Relaxed crystal structures

Ag2ZrTeO6 (R3), relaxed in r2SCAN:
{"group": "R3", "cell": {"a": 5.475, "c": 16.124}, "sites": [["Ag", "3a", 0, 0, 0], ["Ag", "3a", 0, 0, 0.2713], ["Zr", "3a", 0, 0, 0.4755], ["Te", "3a", 0, 0, 0.7926], ["O", "9b", 0.9886, 0.3894, 0.0623], ["O", "9b", 0.0626, 0.6953, 0.532]]}

Sc2TeSe2 (C2/m), relaxed in r2SCAN:
{"group": "C2/m", "cell": {"a": 6.94, "b": 11.711, "c": 6.997, "beta": 112.15}, "sites": [["Sc", "2b", 0, 0.5, 0], ["Sc", "2c", 0, 0, 0.5], ["Sc", "4h", 0, 0.6743, 0.5], ["Te", "4i", 0.2366, 0, 0.2318], ["Se", "8j", 0.2382, 0.3386, 0.2675]]}
